Relaxed structures from a DFT study of Cl on O's site in amorphous In-Ga-Zn oxide (In:Ga:Zn = 5:1:6)

They can include metastable forms and reference structures, such as a clean host or a free molecule. Learned potentials proposed many of the starting structures, and made any amorphous part.

A periodic cell (ClGa6In30O89Zn36, charge +1), relaxed in r2SCAN:
162
Lattice="12.7801 0 0 0 12.7801 0 0 0 12.7801" pbc="T T T"
O 2.299 10.208 0.145
Zn 11.75 1.492 0.237
Zn 1.965 5.984 0.241
Zn 8.218 6.944 0.202
Zn 9.77 3.946 0.339
O 12.179 9.932 0.351
O 7.257 0.005 0.496
O 4.232 12.731 0.63
In 11.693 6.253 0.729
O 5.573 9.566 0.688
Zn 4.467 8.02 0.87
O 10.812 12.644 0.936
In 8.86 1.006 1.24
O 0.358 2.293 1.224
O 5.423 2.746 1.21
Zn 6.876 4.013 1.325
In 5.72 11.605 1.439
O 8.542 2.985 1.739
O 0.766 5.506 1.674
O 8.112 7.855 1.832
In 8.612 9.811 1.783
O 10.857 4.577 1.962
O 1.289 8.533 2.246
Zn 2.503 10.041 2.171
O 11.212 7.52 2.317
In 12.133 9.365 2.394
Zn 1.164 1.212 2.722
Zn 12.63 3.977 2.699
Ga 5.053 1.951 2.81
O 6.633 5.25 2.767
O 4.355 7.606 2.763
O 10.301 10.373 2.817
O 4.205 10.628 2.796
O 7.065 10.676 2.872
O 1.837 11.863 2.96
Zn 10.75 12.299 2.98
O 3.176 1.5 3.107
Zn 7.775 6.699 3.248
O 5.712 0.264 3.265
O 9.059 0.424 3.314
In 9.392 3.904 3.412
O 2.935 5.12 3.444
In 1.515 6.64 3.37
In 5.609 9.158 3.397
O 12.361 0.27 3.621
In 4.884 5.768 3.701
Ga 10.993 6.707 3.937
In 3.744 12.324 3.944
O 0.796 2.83 3.963
Zn 7.441 12.23 4.11
O 4.998 3.16 4.181
O 9.336 5.9 4.188
O 12.438 5.603 4.256
O 12.404 10.152 4.338
In 2.829 3.276 4.384
Ga 0.706 11.652 4.444
O 6.735 7.71 4.533
O 7.947 3.041 4.645
O 10.792 3.018 4.749
Zn 10.424 9.843 4.849
Zn 12.373 1.598 5.126
O 1.869 7.57 5.199
O 11.039 8.014 5.215
O 8.57 10.453 5.24
In 9.241 1.584 5.344
O 5.138 9.835 5.371
O 1.999 10.373 5.523
Zn 0.513 8.935 5.639
Zn 3.379 8.931 5.646
O 4.957 5.288 5.725
In 6.353 3.693 5.755
O 7.763 0.122 5.978
In 11.988 4.55 6.042
Zn 8.764 6.173 6.035
In 7.211 9.07 6.005
O 3.896 12.514 6.009
O 0.616 12.645 6.027
O 10.534 0.104 6.186
O 2.878 2.551 6.273
Ga 9.229 11.584 6.582
O 12.38 2.613 6.866
O 7.454 5.113 6.941
O 10.743 10.26 6.904
Zn 5.103 11.187 6.926
O 1.095 4.904 6.997
O 10.45 5.618 7.065
O 3.782 7.677 7.13
O 8.63 7.867 7.076
Zn 11.965 11.793 7.113
Zn 5.378 6.25 7.213
In 2.173 11.699 7.186
In 4.21 1.419 7.35
In 1.912 6.745 7.339
In 10.78 8.014 7.335
O 9.037 2.335 7.442
O 6.015 2.513 7.514
O 0.232 8.178 7.471
In 1.519 2.935 7.742
O 6.336 9.809 7.729
In 7.453 0.951 8.021
Zn 10.891 2.249 7.987
O 3.548 10.44 8.233
O 5.543 12.704 8.225
In 8.874 4.356 8.278
O 8.607 11.792 8.313
O 2.34 0.713 8.429
Zn 4.821 8.749 8.381
O 0.532 11.134 8.552
Zn 7.755 7.604 8.832
O 5.902 6.955 8.861
O 3.592 3.055 9.04
Zn 12.659 9.379 9.056
Zn 7.228 10.724 9.142
Cl 11.549 0.567 9.331
O 10.522 3.521 9.514
O 2.695 6.371 9.507
O 10.94 8.402 9.484
Zn 5.596 3.051 9.626
O 12.483 5.918 9.625
O 8.742 6.066 9.646
O 0.88 2.624 9.715
O 7.584 3.53 9.874
Zn 9.599 12.221 9.934
Zn 0.977 12.501 9.891
O 7.995 9.116 10.016
Zn 4.749 12.457 10.004
O 8.306 0.851 10.123
Zn 2.663 1.746 10.171
Zn 3.056 4.516 10.203
In 2.946 10.022 10.213
In 10.643 6.398 10.406
O 4.654 8.923 10.421
In 12.448 4.031 10.481
Zn 1.096 6.942 10.458
Zn 9.187 2.512 10.627
O 1.167 9.033 10.562
O 2.898 12.033 10.649
O 5.059 4.754 10.716
In 4.566 6.837 10.68
O 6.229 11.332 10.71
O 5.399 1.414 10.802
In 7.131 5.293 10.905
O 10.68 11.078 10.981
In 9.763 9.23 11.153
Zn 6.975 0.271 11.414
In 6.53 9.384 11.631
O 1.68 4.545 11.651
O 6.549 7.181 11.786
O 0.346 12.605 11.919
O 11.199 4.869 11.959
O 2.705 1.688 12.083
O 10.06 7.391 12.191
O 10.025 2.095 12.365
O 0.458 7.271 12.356
Ga 11.656 11.567 12.446
O 3.447 7.004 12.473
Ga 0.934 9.046 12.495
Zn 4.666 1.704 12.585
O 8.415 9.984 12.56
In 2.367 12.359 12.687
Zn 1.564 3.034 12.771
O 8.067 4.967 12.754

A periodic cell (ClGa6In30O89Zn36, charge +1), relaxed in HSE06:
162
Lattice="12.7801 0 0 0 12.7801 0 0 0 12.7801" pbc="T T T"
Zn 8.227 6.961 0.181
O 2.289 10.185 0.212
Zn 11.671 1.562 0.328
Zn 1.989 5.976 0.25
Zn 9.746 3.983 0.352
O 12.185 9.939 0.359
O 7.254 -0.001 0.502
O 4.23 12.71 0.633
In 11.728 6.243 0.73
O 5.572 9.582 0.658
Zn 4.49 8.023 0.886
O 10.817 12.662 0.908
O 0.366 2.283 1.208
O 5.42 2.733 1.214
In 8.812 1.035 1.256
Zn 6.856 4.029 1.336
In 5.714 11.59 1.44
O 0.779 5.517 1.692
O 8.524 3.007 1.767
O 8.177 7.83 1.833
In 8.592 9.792 1.784
O 10.866 4.566 1.963
Zn 2.479 10.039 2.221
O 11.232 7.496 2.309
O 1.273 8.527 2.348
In 12.122 9.346 2.389
Zn 1.159 1.203 2.724
Zn 12.65 3.987 2.703
Ga 5.051 1.947 2.813
O 6.582 5.277 2.756
O 4.38 7.622 2.781
O 10.291 10.362 2.789
O 4.203 10.633 2.81
O 7.055 10.664 2.868
Zn 10.74 12.291 2.94
O 1.84 11.877 2.998
O 3.18 1.502 3.109
Zn 7.747 6.703 3.246
O 5.707 0.26 3.261
O 9.059 0.433 3.297
In 9.406 3.901 3.421
In 1.491 6.635 3.409
In 5.59 9.179 3.443
O 2.916 5.124 3.492
O 12.344 0.262 3.614
In 4.855 5.776 3.7
Ga 10.972 6.701 3.929
In 3.743 12.334 3.941
O 0.809 2.823 3.957
Zn 7.444 12.242 4.095
O 4.995 3.138 4.195
O 9.322 5.89 4.178
O 12.417 5.605 4.272
O 12.386 10.154 4.325
In 2.836 3.259 4.384
Ga 0.683 11.652 4.445
O 6.766 7.762 4.534
O 7.958 3.052 4.653
O 10.786 3.012 4.753
Zn 10.416 9.845 4.835
Zn 12.368 1.606 5.114
O 1.853 7.56 5.231
O 11.001 8.007 5.206
O 8.572 10.472 5.245
In 9.237 1.597 5.357
O 5.125 9.831 5.396
O 1.973 10.375 5.532
Zn 0.507 8.941 5.633
O 5.002 5.293 5.702
Zn 3.359 8.946 5.7
In 6.36 3.686 5.752
O 7.775 0.135 5.971
Zn 8.773 6.163 6.04
In 7.237 9.084 6.012
O 3.879 12.531 5.999
O 0.606 12.651 6.018
In 11.978 4.561 6.054
O 10.531 0.134 6.214
O 2.88 2.575 6.287
Ga 9.236 11.602 6.577
O 12.378 2.633 6.862
O 7.469 5.091 6.942
O 10.74 10.271 6.891
Zn 5.09 11.188 6.927
O 1.073 4.923 7.013
O 10.449 5.608 7.066
O 3.773 7.646 7.144
O 8.633 7.866 7.077
Zn 11.964 11.802 7.11
Zn 5.375 6.24 7.209
In 2.164 11.721 7.163
In 1.893 6.753 7.337
In 10.768 8.034 7.323
In 4.203 1.425 7.351
O 9.032 2.334 7.452
O 6.014 2.494 7.491
O 0.211 8.172 7.466
In 1.51 2.962 7.726
O 6.348 9.805 7.718
In 7.449 0.949 8.01
Zn 10.891 2.232 7.981
O 3.525 10.402 8.151
O 5.539 12.708 8.213
In 8.873 4.348 8.284
O 8.613 11.801 8.303
O 2.343 0.701 8.434
Zn 4.86 8.715 8.363
O 0.534 11.123 8.527
Zn 7.766 7.594 8.84
O 5.912 6.943 8.858
O 3.61 3.055 9.044
Zn 12.646 9.372 9.043
Zn 7.249 10.712 9.127
Cl 11.588 0.596 9.375
O 10.524 3.516 9.512
O 2.696 6.38 9.523
O 10.919 8.415 9.467
Zn 5.596 3.046 9.647
O 12.471 5.947 9.65
O 0.895 2.7 9.691
O 8.752 6.054 9.652
O 7.581 3.542 9.875
Zn 9.627 12.238 9.907
Zn 0.996 12.431 9.898
O 8.003 9.115 10.016
Zn 4.778 12.453 10.007
O 8.314 0.851 10.109
Zn 2.645 1.756 10.144
In 2.946 9.981 10.103
Zn 3.056 4.522 10.204
In 10.636 6.425 10.408
O 4.648 8.913 10.392
In 12.432 4.06 10.465
Zn 1.106 6.939 10.483
Zn 9.181 2.512 10.622
O 1.171 9.049 10.553
O 2.944 11.956 10.618
O 5.069 4.77 10.716
In 4.574 6.839 10.689
O 6.255 11.322 10.696
O 5.42 1.402 10.813
In 7.131 5.298 10.901
O 10.667 11.085 10.995
In 9.756 9.245 11.154
Zn 6.997 0.253 11.41
In 6.531 9.389 11.617
O 1.684 4.535 11.67
O 6.564 7.193 11.76
O 0.413 12.496 11.872
O 2.707 1.636 12.048
O 11.206 4.886 11.96
O 10.076 7.413 12.173
O 9.97 2.125 12.397
O 0.49 7.29 12.378
Ga 11.677 11.577 12.437
O 3.494 6.976 12.493
Ga 0.931 9.075 12.473
Zn 4.663 1.68 12.59
O 8.404 9.954 12.568
In 2.411 12.292 12.637
Zn 1.584 2.986 12.741
O 8.049 4.979 12.748

A periodic cell (ClGa6In30O89Zn36, charge -1), relaxed in r2SCAN:
162
Lattice="12.7801 0 0 0 12.7801 0 0 0 12.7801" pbc="T T T"
Zn 11.711 1.661 0.009
O 8.005 5.013 0
Zn 1.985 5.879 0.184
Zn 8.227 6.993 0.197
O 2.373 10.073 0.206
Zn 9.737 4.012 0.302
O 12.178 9.876 0.312
O 5.56 9.617 0.648
O 7.329 12.714 0.559
In 11.714 6.242 0.672
Zn 4.34 8.159 0.821
O 4.215 12.749 0.799
O 10.923 12.735 0.847
In 8.868 1.076 1.244
O 0.309 2.344 1.302
O 5.389 2.739 1.329
Zn 6.829 4.033 1.377
In 5.732 11.608 1.478
O 0.778 5.524 1.646
O 8.496 3.043 1.759
O 8.037 7.877 1.849
In 8.635 9.816 1.778
O 10.848 4.606 1.921
O 11.136 7.558 2.218
Zn 2.477 9.997 2.239
O 1.257 8.505 2.318
In 12.132 9.364 2.366
Zn 12.673 3.927 2.559
Zn 1.162 1.296 2.712
O 4.331 7.654 2.719
O 6.536 5.232 2.849
O 10.331 10.436 2.768
O 4.197 10.608 2.82
Ga 4.971 1.927 2.91
O 7.079 10.662 2.872
O 1.829 11.812 2.945
Zn 10.803 12.373 2.884
O 3.109 1.479 3.246
Zn 7.696 6.689 3.239
O 5.685 0.241 3.324
O 9.079 0.434 3.278
In 9.416 3.93 3.384
In 1.473 6.623 3.386
In 5.611 9.162 3.388
O 2.903 5.114 3.52
O 12.391 0.307 3.613
In 4.804 5.864 3.742
Ga 10.933 6.755 3.844
O 0.765 2.917 4.035
In 3.707 12.28 3.998
O 9.292 5.923 4.13
Zn 7.44 12.237 4.094
O 12.394 5.698 4.18
O 4.915 3.053 4.343
O 12.412 10.157 4.333
Ga 0.693 11.683 4.422
O 7.954 3.054 4.601
In 2.768 3.307 4.56
O 6.674 7.706 4.56
O 10.784 3.036 4.714
Zn 10.429 9.888 4.811
Zn 12.4 1.618 5.142
O 10.919 8.034 5.147
O 1.937 7.642 5.168
O 8.558 10.466 5.197
In 9.247 1.593 5.294
O 5.172 9.933 5.359
O 2.044 10.467 5.508
Zn 0.59 9.002 5.616
In 6.378 3.731 5.704
O 4.928 5.296 5.74
Zn 3.417 9.025 5.677
O 7.759 0.13 5.949
In 11.999 4.576 5.92
O 10.529 0.076 6.049
Zn 8.788 6.223 5.991
In 7.199 9.106 5.994
O 0.586 12.661 6.023
O 3.864 12.615 6.072
O 2.737 2.613 6.481
Ga 9.227 11.602 6.529
O 1.13 4.994 6.747
O 12.357 2.678 6.836
O 7.455 5.174 6.891
O 10.724 10.261 6.87
O 10.46 5.648 6.999
Zn 5.094 11.265 6.955
O 3.835 7.721 7.106
O 8.625 7.903 7.051
Zn 11.951 11.77 7.086
Zn 5.414 6.26 7.209
In 2.143 11.803 7.216
In 1.952 6.776 7.268
In 10.798 8.012 7.283
In 4.23 1.558 7.374
O 9.023 2.363 7.38
O 6.081 2.539 7.43
O 0.24 8.192 7.397
O 6.343 9.866 7.723
Zn 10.869 2.357 7.943
In 1.373 3.166 7.949
In 7.462 0.975 7.976
O 3.54 10.458 8.125
In 8.844 4.383 8.232
O 5.529 0.009 8.25
O 8.632 11.826 8.267
Zn 4.872 8.758 8.379
O 0.545 11.076 8.543
O 2.027 0.721 8.622
Zn 7.791 7.597 8.808
O 5.932 6.965 8.859
Zn 12.687 9.327 9.038
Cl 11.486 0.5 9.068
Zn 7.346 10.684 9.114
O 3.813 2.808 9.201
O 2.744 6.325 9.429
O 10.968 8.374 9.45
O 10.469 3.569 9.46
O 12.51 5.888 9.575
O 8.754 6.065 9.624
Zn 5.691 2.987 9.807
O 7.58 3.568 9.867
Zn 9.597 12.241 9.927
Zn 0.803 12.542 9.901
O 8.052 9.089 9.997
O 8.327 0.882 10.076
Zn 3.104 4.42 10.12
In 2.928 10.068 10.082
Zn 4.971 12.447 10.077
Zn 2.848 1.457 10.223
In 12.542 3.914 10.33
In 10.678 6.33 10.384
Zn 1.15 6.841 10.439
O 4.647 8.954 10.383
O 1.23 8.987 10.516
Zn 9.186 2.557 10.602
O 5.067 4.786 10.723
In 4.538 6.855 10.669
O 6.433 11.324 10.711
O 3.2 11.995 10.695
In 7.132 5.346 10.898
O 5.552 1.378 10.993
O 10.669 11.108 10.978
In 9.824 9.214 11.13
O 0.004 2.113 11.267
Zn 7.138 0.262 11.486
O 1.77 4.497 11.572
In 6.558 9.381 11.614
O 6.551 7.218 11.764
O 0.553 12.151 11.784
O 11.207 4.863 11.906
O 2.763 1.587 12.106
O 10.052 7.373 12.149
O 0.48 7.25 12.307
O 9.817 2.139 12.381
Ga 0.961 9.028 12.431
Ga 11.711 11.558 12.43
O 3.426 7.013 12.457
Zn 1.389 2.845 12.55
O 8.454 9.909 12.555
Zn 4.657 1.691 12.698
In 2.471 12.227 12.678

A periodic cell (ClGa6In30O89Zn36, charge -1), relaxed in HSE06:
162
Lattice="12.7801 0 0 0 12.7801 0 0 0 12.7801" pbc="T T T"
Zn 11.698 1.675 0.031
Zn 2.019 5.878 0.209
Zn 8.25 7 0.178
Zn 9.734 4.026 0.31
O 12.185 9.888 0.317
O 2.341 10.082 0.251
O 5.564 9.626 0.626
O 7.316 12.722 0.562
In 11.748 6.224 0.682
O 4.197 12.72 0.792
O 10.924 12.736 0.823
Zn 4.414 8.115 0.858
In 8.837 1.096 1.242
O 0.323 2.333 1.315
O 5.383 2.735 1.308
Zn 6.822 4.04 1.355
In 5.721 11.597 1.476
O 0.79 5.522 1.663
O 8.485 3.055 1.772
O 8.118 7.867 1.837
In 8.61 9.819 1.769
O 10.853 4.596 1.927
O 11.171 7.531 2.217
Zn 2.462 10.011 2.267
O 1.246 8.508 2.383
In 12.12 9.35 2.356
Zn 12.682 3.912 2.559
Zn 1.154 1.277 2.729
O 10.319 10.422 2.741
O 6.517 5.281 2.781
O 4.382 7.643 2.752
O 4.2 10.613 2.839
Zn 10.796 12.366 2.844
Ga 4.972 1.946 2.898
O 7.065 10.661 2.867
O 1.841 11.837 2.991
Zn 7.682 6.713 3.23
O 5.679 0.261 3.315
O 9.081 0.449 3.258
O 3.124 1.491 3.252
In 9.414 3.934 3.384
In 1.444 6.617 3.415
In 5.597 9.178 3.446
O 12.372 0.29 3.62
O 2.871 5.115 3.552
In 4.787 5.798 3.703
Ga 10.917 6.751 3.842
O 0.771 2.896 4.04
In 3.716 12.302 3.992
O 9.281 5.919 4.125
Zn 7.447 12.258 4.071
O 12.373 5.696 4.195
O 4.916 3.127 4.283
O 12.398 10.159 4.311
Ga 0.676 11.677 4.431
O 7.95 3.07 4.603
In 2.765 3.288 4.556
O 6.749 7.777 4.559
O 10.765 3.043 4.714
Zn 10.426 9.889 4.799
Zn 12.385 1.618 5.144
O 10.911 8.034 5.142
O 1.916 7.629 5.187
O 8.571 10.493 5.201
In 9.233 1.614 5.299
O 5.158 9.918 5.39
O 2.011 10.441 5.519
Zn 0.565 8.992 5.601
In 6.37 3.717 5.71
O 4.996 5.323 5.701
Zn 3.398 9.019 5.715
O 7.77 0.144 5.936
In 11.97 4.585 5.925
Zn 8.78 6.211 5.998
In 7.239 9.132 6.007
O 0.587 12.653 6.026
O 10.528 0.127 6.085
O 3.848 12.616 6.061
O 2.755 2.67 6.497
Ga 9.241 11.631 6.523
O 12.343 2.702 6.83
O 1.089 5.029 6.751
O 7.471 5.139 6.904
O 10.728 10.28 6.857
O 10.455 5.651 6.998
Zn 5.084 11.261 6.959
O 3.816 7.687 7.122
O 8.633 7.902 7.056
Zn 11.953 11.784 7.097
Zn 5.416 6.255 7.204
In 2.147 11.777 7.19
In 1.928 6.787 7.266
In 10.788 8.021 7.273
In 4.184 1.542 7.411
O 9.007 2.357 7.389
O 6.05 2.489 7.375
O 0.219 8.182 7.396
O 6.354 9.858 7.716
Zn 10.859 2.32 7.932
In 1.35 3.232 7.93
In 7.441 0.971 7.959
O 3.531 10.413 8.089
In 8.85 4.371 8.245
O 5.519 -0.001 8.252
O 8.63 11.832 8.253
Zn 4.898 8.728 8.364
O 0.562 11.051 8.523
O 2.137 0.661 8.604
Zn 7.803 7.593 8.817
O 5.943 6.955 8.855
Zn 12.682 9.309 9.034
Cl 11.555 0.508 9.098
Zn 7.34 10.694 9.107
O 3.834 2.839 9.211
O 10.949 8.381 9.431
O 10.469 3.546 9.452
O 2.75 6.341 9.452
O 12.5 5.894 9.612
O 8.768 6.056 9.629
Zn 5.688 2.985 9.868
O 7.575 3.571 9.872
Zn 9.63 12.26 9.885
Zn 0.896 12.454 9.884
O 8.05 9.101 9.993
In 2.938 10.011 10.032
O 8.326 0.87 10.068
Zn 3.108 4.445 10.132
Zn 4.939 12.441 10.078
Zn 2.788 1.545 10.202
In 12.526 3.919 10.323
In 10.677 6.354 10.396
O 4.651 8.931 10.367
Zn 1.158 6.819 10.474
O 1.23 8.991 10.52
Zn 9.18 2.542 10.6
O 5.089 4.803 10.745
In 4.553 6.853 10.685
O 6.413 11.314 10.7
O 3.176 11.916 10.676
In 7.143 5.353 10.891
O 5.544 1.353 11.001
O 10.66 11.109 10.976
In 9.808 9.232 11.12
O 12.757 2.159 11.296
Zn 7.133 0.234 11.475
O 1.788 4.502 11.598
In 6.562 9.387 11.606
O 6.571 7.23 11.748
O 0.557 12.152 11.772
O 11.198 4.893 11.914
O 2.747 1.555 12.082
O 10.067 7.409 12.127
O 0.511 7.259 12.338
O 9.796 2.152 12.399
Ga 0.958 9.043 12.428
Ga 11.716 11.56 12.415
O 3.48 6.99 12.486
Zn 1.388 2.834 12.55
O 8.444 9.914 12.55
In 2.481 12.195 12.638
Zn 4.638 1.662 12.698
O 8.01 5.019 12.759
